Relaxed structures: Cs2RbScAt6

One point defect at a time was put into Cs2RbScAt6: At vacancy; Sc interstitial. The perfect cell has 30 atoms. Its lattice was held, and the atoms relaxed.

Cs2RbScAt6 (Fm-3m), relaxed in r2SCAN (VASP):
{"group": "Fm-3m", "cell": {"a": 12.981}, "sites": [["At", "24e", 0, 0, 0.2706], ["Cs", "8c", 0.25, 0.25, 0.25], ["Rb", "4a", 0, 0, 0], ["Sc", "4b", 0, 0, 0.5]]}

Cs2RbScAt6 (Fm-3m), relaxed in PBEsol (VASP):
{"group": "Fm-3m", "cell": {"a": 12.774}, "sites": [["At", "24e", 0, 0, 0.27], ["Cs", "8c", 0.25, 0.25, 0.25], ["Rb", "4a", 0, 0, 0], ["Sc", "4b", 0, 0, 0.5]]}

A neutral Sc interstitial in Cs2RbScAt6 (Fm-3m), 30-atom cell, spin-polarized, relaxed in r2SCAN (VASP):
{"group": "Immm", "cell": {"a": 9.179, "b": 9.179, "c": 38.942}, "sites": [["At", "4i", 0, 0, 0.0768], ["At", "4i", 0, 0, 0.2549], ["At", "4i", 0, 0, 0.4081], ["At", "8n", 0.2201, 0.25, 0], ["At", "16o", 0.2302, 0.2334, 0.3295], ["Cs", "4j", 0, 0.5, 0.1088], ["Cs", "4j", 0, 0.5, 0.2508], ["Cs", "4j", 0, 0.5, 0.3969], ["Rb", "2c", 0, 0, 0.5], ["Rb", "4i", 0, 0, 0.166], ["Sc", "2a", 0, 0, 0], ["Sc", "2d", 0, 0.5, 0], ["Sc", "4i", 0, 0, 0.3311]]}

A neutral Sc interstitial in Cs2RbScAt6 (Fm-3m), 30-atom cell, spin-polarized, relaxed in PBEsol (VASP) (doubtful):
{"group": "Immm", "cell": {"a": 9.033, "b": 9.033, "c": 38.322}, "sites": [["At", "4i", 0, 0, 0.0764], ["At", "4i", 0, 0, 0.2542], ["At", "4i", 0, 0, 0.4076], ["At", "8n", 0.22, 0.2479, 0], ["At", "16o", 0.2306, 0.2331, 0.3284], ["Cs", "4j", 0, 0.5, 0.1096], ["Cs", "4j", 0, 0.5, 0.2511], ["Cs", "4j", 0, 0.5, 0.394], ["Rb", "2c", 0, 0, 0.5], ["Rb", "4i", 0, 0, 0.1652], ["Sc", "2a", 0, 0, 0], ["Sc", "2d", 0, 0.5, 0], ["Sc", "4i", 0, 0, 0.3307]]}
